Relaxed surfaces of IrLa31O48 (R-3)

Miller indices refer to the conventional cell with roughly a = 16.0 Å, c = 19.6 Å. A slab's termination, or an adsorbate's site, needn't be the most stable one. Unless it was free, the lattice is the bulk crystal's, which may come from another functional.

A (02-21) slab (2 Ir, 62 La and 96 O atoms), relaxed in r2SCAN with the first 73 atoms held:
160
Lattice="15.9927 0 0 -7.9963 13.8864 0 0 0 27.6778" pbc="T T F"
O 0.204 4.413 11.36
O 3.67 11.52 11.379
O 1.856 1.418 11.459
O 9.88 7.88 11.49
O 0.317 11.566 11.505
O 10.121 1.071 11.568
O 14.056 1.372 11.591
O 11.731 4.593 11.592
La 9.673 3.397 11.934
La 6.027 3.786 11.892
La -2.019 3.74 11.996
La 5.748 10.315 12.031
La 4.203 13.786 12.004
La 0.222 6.83 12.082
La 0 0.018 12.201
La 7.996 0.018 12.201
La -3.998 6.961 12.201
La 3.998 6.961 12.201
La 7.775 7.093 12.319
La 3.793 0.137 12.398
La 2.248 3.608 12.37
La 10.015 10.183 12.405
La 1.969 10.137 12.51
La -1.676 10.526 12.468
O -3.735 9.33 12.809
O -6.059 12.551 12.81
O -2.125 12.851 12.834
O 7.68 2.356 12.896
O -1.883 6.043 12.912
O 6.14 12.504 12.942
O 4.327 2.403 13.022
O 7.792 9.509 13.042
O 5.881 5.769 13.229
O 2.096 5.921 13.259
O -0.05 8.911 13.318
O 4.051 9.148 13.327
O 11.87 0.137 14.387
O 13.938 3.348 14.382
O 10.144 3.529 14.351
O 0.081 0.303 14.623
O 11.752 6.931 14.643
O 0.212 13.727 14.597
O 1.85 3.23 14.716
O 8.306 6.973 14.69
O -5.818 10.283 14.888
O 1.622 10.616 14.882
O -4.184 13.845 14.893
O -1.673 10.587 14.964
La -3.646 9.172 15.248
La 8.226 2.232 15.264
La -2.169 5.709 15.263
La -6.226 12.621 15.309
La -1.947 12.983 15.307
La 5.973 13.004 15.289
La 3.998 2.339 15.466
La 11.994 2.339 15.466
Ir 0 9.282 15.466
La 7.996 9.282 15.466
La 1.947 5.581 15.625
La 10.019 5.559 15.644
La 6.226 5.943 15.624
La -0.229 2.445 15.669
La 3.646 9.392 15.684
La 2.169 12.855 15.669
O 4.184 4.719 16.039
O 1.673 7.977 15.968
O 5.818 8.28 16.045
O -1.622 7.948 16.051
O 6.146 1.447 16.217
O 7.686 11.59 16.243
O 7.916 4.374 16.309
O -0.212 4.836 16.335
O 4.24 11.633 16.289
O -4.02 9.365 8.025
O -2.051 12.73 8.003
O -5.904 12.753 8.018
O 8.097 9.193 8.21
O 3.829 2.396 8.307
O 0.078 9.456 8.271
O 2.163 5.697 8.448
O 0.239 2.421 8.489
O 3.856 9.18 8.463
O 1.906 12.539 8.491
O 6.425 5.909 8.56
La 4.306 4.553 8.716
La 5.744 1.023 8.777
O 9.484 6.011 8.762
La 1.783 8.016 8.817
La 6.086 8.353 8.791
La -2.039 8.482 8.823
La 8.312 11.472 8.797
La -3.99 11.606 8.775
La 2.033 0.961 9.048
La 0.105 4.647 9.022
La 3.889 11.497 9.04
La 10.136 8.269 9.053
La -0.235 11.693 9.052
La 9.945 0.88 9.19
La 14.276 1.367 9.201
Ir 7.909 4.792 9.243
La 11.525 4.838 9.225
O 12.224 0.103 9.475
O 9.725 3.31 9.513
O 13.725 3.692 9.466
O 6.294 3.359 9.596
O -0.323 6.917 9.744
O 6.095 10.736 9.704
O 7.795 0.305 9.834
O -3.736 6.955 9.769
O 7.837 13.628 9.807
O -5.988 10.596 10.046
O -3.834 13.849 10.039
O -2.133 10.372 10.084
O 3.942 4.804 11.035
O 5.91 8.005 11.114
O 8.099 4.961 11.232
O 2.117 8.154 11.167
O 13.827 1.163 16.57
O 10.057 1.31 16.56
O 12.104 4.538 16.551
O -4.098 9.402 17.584
O 0.041 9.669 17.558
O -2.132 12.628 17.642
O -5.855 12.789 17.668
O 3.618 2.335 17.845
O 8.163 8.973 17.84
O 0.298 2.402 18.017
O 9.774 6.045 17.977
O 1.908 12.455 18
O 2.159 5.694 18.121
O 3.671 9.196 18.148
O 6.056 6.068 18.151
La 1.547 8.024 18.312
La 4.258 4.503 18.426
La 5.966 8.456 18.422
La -2.03 8.421 18.524
La 5.756 1.057 18.647
La 8.009 4.544 18.651
La -0.117 4.688 18.674
La 8.209 11.469 18.661
La 4.07 11.676 18.662
La -0.338 11.761 18.733
La 10.303 8.311 18.82
La 1.991 0.818 18.893
La 9.975 0.944 18.895
La 14.194 1.293 18.916
La 11.792 4.782 18.884
La -4.009 11.61 18.969
O 12.174 0.06 19.241
O 6.12 3.342 19.199
O 9.939 3.314 19.227
O -0.293 6.943 19.158
O 6.044 10.643 19.205
O 7.861 0.191 19.339
O 13.859 3.632 19.255
O -3.78 6.991 19.314
O 7.886 13.715 19.425
O -2.024 10.459 19.638
O -5.941 10.45 19.681
O -4.021 13.846 19.719

A (02-21) slab (2 Ir, 62 La and 96 O atoms), relaxed in r2SCAN with the first 68 atoms held:
160
Lattice="15.9927 0 0 -7.9963 13.8864 0 0 0 28.7104" pbc="T T F"
La 5.973 3.759 12.034
La 0.229 6.873 12.009
La 5.827 10.35 12.008
La 4.351 13.812 11.993
La 9.766 3.375 12.054
La -1.947 3.737 12.053
Ir 0 0.036 12.212
La 7.996 0.036 12.212
La -3.998 6.98 12.212
La 3.998 6.98 12.212
La 3.646 0.147 12.43
La 2.169 3.609 12.415
La 7.767 7.086 12.414
La 2.023 10.2 12.389
La 9.944 10.222 12.37
La -1.77 10.584 12.369
O -6.324 12.618 12.714
O -3.813 9.36 12.785
O 6.374 12.589 12.796
O -2.179 12.921 12.79
O 7.686 2.345 12.988
O 4.24 2.388 13.035
O -1.85 6.088 12.962
O -0.081 9.015 13.055
O 7.784 9.477 13.08
O 5.848 5.789 13.327
O 2.054 5.97 13.296
O 4.123 9.181 13.291
O 11.941 0.17 14.351
O 0.05 0.407 14.359
O 13.897 3.397 14.419
O 10.112 3.55 14.449
O 0.204 13.695 14.636
O 11.666 6.916 14.655
O 1.856 10.7 14.736
O 1.883 3.275 14.766
O 8.313 6.962 14.782
O -5.872 10.353 14.844
O -1.937 10.654 14.867
O -4.262 13.874 14.869
La -6.32 12.678 15.21
La 6.027 13.068 15.168
La -2.248 5.71 15.307
La -3.793 9.181 15.28
La -2.019 13.022 15.272
La 8.218 2.225 15.359
La 3.998 2.357 15.477
La 11.994 2.357 15.477
La 0 9.3 15.477
La 7.996 9.3 15.477
La -0.222 2.488 15.596
La 2.248 12.89 15.647
La 2.019 5.578 15.682
La 6.32 5.922 15.744
La 3.793 9.419 15.674
La 9.966 5.532 15.786
O 4.262 4.725 16.086
O 1.937 7.946 16.087
O 5.872 8.247 16.11
O 6.113 1.439 16.188
O -1.856 7.9 16.219
O 7.68 11.638 16.172
O -0.204 4.905 16.318
O 4.327 11.684 16.299
O 13.877 1.164 16.506
O 10.092 1.316 16.535
O 7.946 4.306 16.595
O 12.048 4.543 16.603
O -4.016 9.341 7.992
O -5.956 12.732 8.049
O -2.051 12.745 8.006
O 8.124 9.131 8.336
O 3.773 2.303 8.355
O 3.806 9.209 8.425
O 0.297 2.39 8.529
O 2.162 5.663 8.46
O 6.053 5.988 8.452
O 9.86 5.974 8.487
O 1.919 12.533 8.46
La -4.003 11.584 8.711
La 5.662 1.017 8.841
La 4.223 4.506 8.804
La 1.935 7.874 8.788
La -2.113 8.379 8.773
La 6.022 8.357 8.782
La 8.322 11.447 8.944
La 0.051 4.626 8.953
La 7.991 4.746 9.005
La 10.183 8.244 9.045
La 3.92 11.515 9.003
La -0.231 11.872 9.08
La 2.015 0.894 9.169
La 10.065 0.865 9.221
La 11.726 4.777 9.203
La 14.436 1.295 9.36
O 12.325 0.1 9.486
O 9.932 3.228 9.462
O 13.835 3.619 9.542
O -0.25 7.039 9.616
O 6.213 3.241 9.694
O 6.077 10.74 9.664
O 7.825 0.288 9.805
O -3.608 6.984 9.811
O -2.002 10.333 9.928
O -5.869 10.574 10.032
O 7.954 13.536 10.106
O -3.899 13.784 10.083
O 3.9 4.772 11.122
O 5.934 8.011 11.108
O 2.176 8.138 11.08
O 0.193 4.492 11.278
O 8.104 4.932 11.328
O 3.733 11.585 11.349
O 9.848 7.841 11.469
O 0.325 11.656 11.467
O 10.214 1.029 11.554
O 1.606 1.379 11.637
O 11.788 4.568 11.557
O 14.309 1.365 11.701
O -4.187 9.348 17.643
O -2.004 12.658 17.618
O -5.87 12.865 17.569
O 8.19 9.051 17.837
O 0.161 9.621 17.845
O 0.328 2.419 17.919
O 3.758 2.385 17.9
O 9.752 6.059 17.973
O 1.89 12.505 17.958
O 6.111 6.057 18.099
O 2.235 5.645 18.19
O 3.76 9.23 18.208
La 4.409 4.53 18.473
La 1.701 7.979 18.477
La 5.864 1.116 18.623
Ir 7.993 4.882 18.613
La -2.092 8.372 18.631
La 6.098 8.425 18.557
La 8.22 11.53 18.63
La 4.096 11.714 18.644
La -0.142 4.695 18.654
La 2.041 0.854 18.852
La 9.899 1.058 18.861
La 14.199 1.318 18.865
O 6.558 3.521 18.949
La -4.027 11.592 18.879
La -0.323 11.773 18.867
O 9.495 3.542 18.958
La 11.621 4.794 18.957
La 10.143 8.246 19.017
O 12.113 0.186 19.189
O 13.798 3.631 19.194
O -0.263 6.92 19.167
O 6.079 10.705 19.191
O 7.895 0.201 19.424
O -3.86 6.936 19.394
O 7.927 13.782 19.409
O -2.1 10.484 19.635
O -3.944 13.877 19.61
O -5.964 10.517 19.674
O 8.067 6.212 19.912

A (0001) slab (2 Ir, 62 La and 96 O atoms), relaxed in r2SCAN with the first 74 atoms held:
160
Lattice="15.9927 0 0 7.9963 13.8501 0 0 0 27.6004" pbc="T T F"
O 7.68 0.122 11.33
O 12.048 6.59 11.33
O 4.262 7.139 11.33
O 4.327 0.018 11.416
O 13.814 3.738 11.416
O 5.848 10.094 11.416
O 15.789 6.979 11.577
O 18.047 10.184 11.577
O 14.142 10.537 11.577
La 9.673 1.375 11.992
La 4.351 4.786 11.992
La 9.966 7.689 11.992
La 18.012 7.803 12
La 13.744 8.2 12
La 16.222 11.697 12
Ir 7.996 4.617 12.168
La 15.993 4.617 12.168
La 11.994 11.542 12.168
La 19.991 11.542 12.168
La 2.248 1.033 12.336
La 13.974 1.43 12.336
La 6.027 1.544 12.345
La 11.642 4.448 12.345
La 6.32 7.858 12.345
La 7.767 11.386 12.336
O 16.197 2.254 12.76
O 9.847 12.546 12.76
O 21.935 12.9 12.76
O 18.171 5.495 12.92
O 11.666 9.216 12.92
O 18.141 12.989 12.92
O 11.731 2.095 13.006
O 3.945 2.643 13.006
O 8.313 9.112 13.006
O 8.047 2.714 13.232
O 6.324 5.524 13.232
O 9.619 5.611 13.232
O 14.136 8.068 14.368
O 17.93 8.208 14.368
O 15.912 11.423 14.368
O 15.683 4.652 14.604
O 20.115 11.256 14.604
O 12.18 11.793 14.604
O 5.881 0.942 14.659
O 12.237 4.622 14.659
O 5.872 8.286 14.659
O 2.096 0.965 14.813
O 14.109 1.333 14.813
O 7.784 11.553 14.813
La 16.214 2.377 15.279
La 17.763 5.875 15.265
La 12.2 9.38 15.265
La 18.016 12.445 15.265
La 9.944 12.47 15.279
La 21.82 12.854 15.279
La 3.998 2.308 15.442
La 11.994 2.308 15.442
La 7.996 9.233 15.442
La 15.993 9.233 15.442
La 7.775 2.24 15.606
La 10.165 5.613 15.606
La 6.049 5.997 15.606
La 13.97 6.022 15.62
La 19.786 9.087 15.62
La 14.223 12.591 15.62
O 9.88 3.284 16.072
O 5.901 3.652 16.072
O 8.209 6.914 16.072
O 18.108 3.675 16.225
O 10.121 10.181 16.225
O 19.749 13.845 16.225
O 19.805 6.674 16.281
O 11.87 7.211 16.281
O 16.303 13.815 16.281
O 16.022 2.254 7.948
O 9.933 12.697 7.948
O 22.022 12.749 7.948
O 4.148 2.134 8.304
O 7.823 2.333 8.323
O 12.07 2.525 8.304
O 10.061 5.608 8.323
O 6.105 5.909 8.323
O 7.77 9.191 8.304
O 13.847 5.604 8.416
O 20.209 9.19 8.416
O 13.922 12.907 8.416
La 0 0 8.672
La 12.295 0.198 8.788
La 2.021 3.104 8.788
La 9.939 3.268 8.779
La 5.857 3.608 8.779
La 8.193 6.974 8.779
La 9.674 10.548 8.788
La 7.906 0.081 8.968
La 14.212 3.332 8.993
La 11.969 6.807 8.968
La 4.113 6.963 8.968
La 21.993 10.642 8.993
La 11.772 13.726 8.993
La 15.707 6.752 9.188
La 18.284 10.226 9.188
La 13.987 10.722 9.188
O 17.818 7.881 9.463
O 13.909 8.328 9.463
O 16.251 11.491 9.463
O 10.07 0.907 9.706
O 3.747 4.676 9.706
O 10.172 8.267 9.706
O 16.36 4.607 9.792
O 11.802 11.229 9.792
O 19.816 11.865 9.792
O 14.043 1.009 9.985
O 1.848 1.184 9.985
O 8.097 11.657 9.985
O 6.38 3.622 11.112
O 9.666 3.714 11.112
O 7.943 6.514 11.112
O 16.06 7.041 16.524
O 14.06 10.271 16.524
O 17.858 10.388 16.524
O 15.887 2.027 17.577
O 22.287 12.745 17.577
O 9.804 12.928 17.577
O 4.101 1.966 17.879
O 12.24 2.568 17.879
O 7.649 9.316 17.879
O 13.78 5.493 17.955
O 20.338 9.187 17.955
O 13.86 13.02 17.955
O 7.753 2.398 18.154
O 10.039 5.516 18.154
O 6.196 5.937 18.154
Ir 0 0 18.519
La 10.025 3.111 18.455
La 5.678 3.613 18.455
La 8.286 7.127 18.455
La 12.293 0.124 18.601
La 1.958 3.142 18.601
La 19.896 6.891 18.621
La 12.012 7.024 18.621
La 9.739 10.584 18.601
La 16.07 13.786 18.621
La 15.769 6.769 18.847
La 18.238 10.272 18.847
La 13.97 10.659 18.847
La 14.395 3.119 18.886
La 22.087 10.906 18.886
La 11.497 13.674 18.886
O 10.093 0.925 19.195
O 3.751 4.646 19.195
O 17.857 7.939 19.168
O 10.145 8.279 19.195
O 13.94 8.265 19.168
O 16.181 11.495 19.168
O 16.199 4.55 19.345
O 11.833 11.396 19.345
O 19.945 11.754 19.345
O 14.344 0.873 19.478
O 1.58 0.992 19.478
O 8.065 11.986 19.478

A (11-20) slab (2 Ir, 62 La and 96 O atoms), relaxed in r2SCAN with the first 65 atoms held:
160
Lattice="11.3197 0 0 0.0446 16.0241 0 0 0 30.2354" pbc="T T F"
O 0.958 6.044 12.12
O 6.869 13.881 12.09
La 0 0 12.171
La 5.66 0 12.171
Ir 0.022 8.012 12.171
La 5.682 8.012 12.171
O 10.406 9.98 12.221
O 4.495 2.143 12.251
O 9.735 1.849 12.375
La 11.292 3.833 12.392
O 4.154 9.867 12.383
La 5.723 11.791 12.4
O 4.174 6.095 12.487
O 9.927 14.058 12.481
O 9.986 7.669 13.843
O 1.449 8.304 13.793
La 8.596 9.743 13.847
La 2.818 1.798 13.941
O 7.231 0.202 14.027
O 6.832 3.907 14.021
La 8.228 6.007 14.118
La 2.426 6.091 14.14
O 1.194 11.967 14.054
O 4.247 15.741 14.108
O 4.243 12.321 14.225
La 2.546 14.044 14.19
La 8.221 14.021 14.194
O 1.152 0.105 14.349
O 1.579 3.854 14.286
O 9.871 4.27 14.266
O 6.908 8.103 14.296
La 2.823 10.24 14.34
O 7.309 11.794 14.319
La 8.494 2.21 14.419
O 4.209 5.965 15.84
La 11.306 8.254 15.816
O 9.77 10.154 15.905
O 9.919 13.995 15.927
La 5.643 0.229 15.964
O 4.057 2.165 15.983
O 4.518 9.866 16.044
O 10.195 1.825 16.116
La 0.011 4.006 16.169
La 5.671 4.006 16.169
O 1.147 6.187 16.222
La 0.033 12.018 16.169
La 5.693 12.018 16.169
O 6.869 14.17 16.293
O 7.284 5.847 16.354
La 5.699 7.783 16.374
O 1.468 10.041 16.411
O 1.617 13.882 16.432
O 7.133 2.047 16.497
La 0.08 15.782 16.521
La 2.848 5.802 17.919
O 10.19 7.907 17.988
O 4.077 12.242 18.019
La 8.563 13.797 17.998
O 4.479 15.933 18.042
O 1.471 3.742 18.071
O 9.763 4.158 18.052
La 3.165 10.015 18.144
La 8.84 9.992 18.148
O 7.143 11.715 18.113
La 8.915 1.922 18.198
La 11.245 0.331 8.043
O 9.763 2.116 8.011
O 4.32 13.902 7.986
O 9.955 5.955 8.072
La 5.592 8.328 8.108
O 4.109 10.117 8.091
O 4.876 1.919 8.252
La 11.244 4.036 8.252
La 5.613 4.053 8.339
O 10.55 9.87 8.29
La 5.619 12.016 8.312
La 11.27 12.018 8.291
O 0.875 14.184 8.302
O 6.575 6.211 8.421
La 5.674 15.712 8.438
O 7.172 13.779 8.546
O 1.322 1.958 8.582
O 1.49 5.788 8.602
La 0.023 7.688 8.64
O 7.018 9.903 8.679
La 2.786 13.847 9.774
La 8.466 5.831 9.887
O 4.089 4.24 10.006
O 1.42 11.777 9.99
O 9.792 12.173 10.012
O 10.211 15.977 10.012
La 3.157 1.996 10.076
La 8.772 1.999 10.145
O 7.065 3.751 10.06
O 4.445 7.955 10.052
La 8.926 9.919 10.131
La 3.09 10.021 10.217
O 4.138 15.807 10.25
O 7.11 0.257 10.261
O 10.134 4.06 10.281
O 4.477 12.11 10.327
La 8.503 14.231 10.385
La 2.742 6.272 10.489
O 9.914 7.716 10.54
O 1.39 8.335 10.543
O 1.455 1.966 11.866
O 7.206 9.938 11.866
O 1.622 14.16 11.948
La 5.634 4.246 11.988
O 7.203 6.148 11.964
La 0.064 12.204 11.969
La 3.157 2.025 18.227
O 7.158 8.275 18.226
O 4.115 7.821 18.309
O 10.211 12.061 18.302
O 1.434 0.378 18.386
O 4.576 4.108 18.365
La 8.505 6.231 18.368
La 2.835 14.316 18.418
O 9.906 15.732 18.464
O 7.217 1.821 19.94
La 0.023 4.158 19.948
O 1.577 6.14 19.94
O 1.476 9.919 19.889
O 7.187 14.161 19.932
Ir 11.312 0.038 20.025
La 5.617 12.257 19.976
O 0.936 14.101 20.013
O 10.381 1.955 20.15
O 6.881 5.885 20.18
La 11.332 7.999 20.178
O 4.494 10.183 20.249
La 5.681 8.069 20.268
La 5.708 16.017 20.299
O 9.74 9.873 20.39
La 11.322 11.824 20.442
O 4.122 1.854 20.466
La 5.728 3.761 20.54
O 9.88 6.045 20.509
O 4.049 14.197 20.621
O 9.963 15.528 21.442
O 1.399 0.521 21.529
La 8.648 1.607 21.804
O 4.016 7.738 21.821
O 7.007 11.85 21.837
La 2.75 9.781 21.857
La 2.126 14.282 21.914
O 1.18 3.949 22.002
La 8.216 5.986 22.041
O 7.478 8.197 21.972
O 1.869 12.037 22.003
La 8.348 14.014 21.973
O 7.698 3.782 22.116
O 4.045 4.248 22.06
La 2.49 6.071 22.085
La 2.657 2.342 22.197
O 1.161 8.1 22.22
O 9.852 12.19 22.176
O 7.097 16.018 22.248
La 8.497 10.294 22.273

A (01-12) slab (2 Ir, 62 La and 96 O atoms), relaxed in r2SCAN with the first 66 atoms held:
160
Lattice="11.3197 0 0 0 15.9927 0 0 0 30.1887" pbc="T T F"
O 10.19 2.179 12.024
O 4.457 10.121 12.038
La 0.022 0 12.129
La 5.682 0 12.129
Ir 0.022 7.996 12.129
La 5.682 7.996 12.129
O 6.908 5.872 12.22
O 1.174 13.814 12.235
O 7.254 14.136 12.331
O 7.14 1.937 12.412
La 11.306 4.351 12.371
O 1.449 6.374 12.422
La 5.666 12.2 12.359
O 1.378 9.669 12.472
La 8.596 6.32 13.86
La 2.84 14.223 13.927
O 4.518 4.123 13.983
O 4.154 7.784 13.984
O 7.191 8.313 14.046
O 10.217 12.048 13.954
O 9.757 15.789 13.978
O 1.46 0.31 14.095
La 3.165 2.023 14.132
La 8.84 2.019 14.109
O 10.406 7.946 14.097
La 3.137 9.944 14.135
La 8.938 9.966 14.051
O 1.468 3.756 14.158
O 7.155 11.666 14.176
O 9.77 4.262 14.271
O 4.08 12.18 14.294
La 8.516 13.744 14.339
O 4.517 15.912 14.272
La 2.823 5.827 14.357
O 7.143 2.054 15.832
O 7.309 5.848 15.911
La 5.723 7.767 15.908
O 1.494 10.092 15.871
O 1.601 13.877 15.983
O 6.855 14.142 16.037
La 11.314 15.771 15.963
La 0.033 3.998 16.135
La 5.693 3.998 16.135
O 1.194 6.113 16.084
La 0.033 11.994 16.135
La 5.693 11.994 16.135
O 10.193 1.883 16.186
O 4.532 9.847 16.234
La 0.072 8.218 16.308
O 9.785 10.112 16.287
La 5.664 0.229 16.362
O 4.077 2.148 16.359
O 4.243 5.942 16.438
O 9.893 13.897 16.399
La 8.563 2.169 17.914
La 2.87 10.245 17.931
O 1.617 3.735 17.999
O 6.869 8.077 17.998
O 7.307 11.809 17.977
O 9.919 4.24 18.112
La 8.221 5.973 18.138
O 4.231 12.323 18.094
La 8.25 14.045 18.136
O 0.981 0.05 18.173
La 2.546 5.977 18.161
O 9.927 7.686 18.175
O 1.44 2.109 7.95
O 7.051 10.075 7.953
O 7.235 13.857 8.009
La 5.753 15.654 8.032
O 1.571 5.975 8.097
La 0.107 3.975 8.218
O 6.508 6.117 8.2
La 11.314 7.669 8.21
O 10.435 9.85 8.231
O 0.841 14.091 8.195
O 4.829 1.822 8.335
La 5.718 4.016 8.277
La 5.739 11.945 8.261
La 0.068 11.981 8.253
La 0.078 0.305 8.395
La 5.674 8.295 8.396
O 9.899 2.215 8.471
O 9.965 5.94 8.518
O 4.176 10.19 8.535
O 4.36 14.037 8.595
La 2.928 2.187 9.778
La 8.594 10.127 9.756
O 7.244 3.81 9.939
O 1.575 11.739 9.949
O 6.859 0.028 9.978
O 4.271 4.29 10.017
La 8.194 6.048 10.049
O 9.955 12.207 10.02
La 2.515 13.989 10.072
La 8.24 13.966 10.12
O 1.593 0.213 10.233
La 2.496 6.008 10.217
O 4.196 7.695 10.248
O 0.983 8.013 10.214
O 7.195 8.222 10.222
O 9.905 15.716 10.215
La 8.561 1.776 10.316
O 1.202 3.931 10.297
O 6.891 11.863 10.285
La 2.823 9.685 10.378
O 9.978 6.324 11.788
O 9.912 9.629 11.83
O 4.208 14.055 11.846
O 4.114 1.861 11.919
La 5.702 3.773 11.938
La 0.065 11.617 11.911
La 2.445 14.006 18.218
O 4.171 15.672 18.213
O 7.227 0.207 18.286
O 6.825 3.877 18.313
O 1.631 8.188 18.265
La 8.543 9.747 18.312
O 1.136 11.926 18.327
La 2.797 1.647 18.371
O 9.987 1.641 19.81
O 10.041 14.361 19.797
La 0.12 3.712 19.89
O 4.25 6.1 19.924
O 4.176 9.875 19.922
La 5.741 11.847 19.926
Ir 0.062 0.023 20.135
O 4.421 2.061 20.123
O 10.169 10.118 20.09
O 1.24 5.822 20.23
La 0.052 7.934 20.198
La 5.728 8.003 20.207
O 6.984 13.874 20.228
La 5.733 15.941 20.267
O 7.297 6.112 20.384
La 0.001 12.284 20.449
O 1.383 1.695 20.506
La 5.678 4.139 20.477
O 7.192 9.953 20.503
O 1.458 14.367 20.455
O 7.47 0.383 21.744
O 1.703 8.372 21.747
O 10.184 4.155 21.84
O 4.379 12.308 21.799
La 8.778 14.412 21.779
La 2.956 6.303 21.87
O 9.578 7.771 21.9
La 3.089 1.906 22.003
La 9.09 1.956 21.962
O 7.367 3.68 21.984
La 3.214 10.03 22.02
La 8.898 9.998 21.984
O 1.59 11.799 22.009
O 4.001 15.788 21.998
O 3.756 4.076 22.133
O 9.507 12.184 22.07
O 10.48 15.989 22.058
La 8.589 5.649 22.206
O 4.545 8 22.23
La 2.806 13.798 22.239
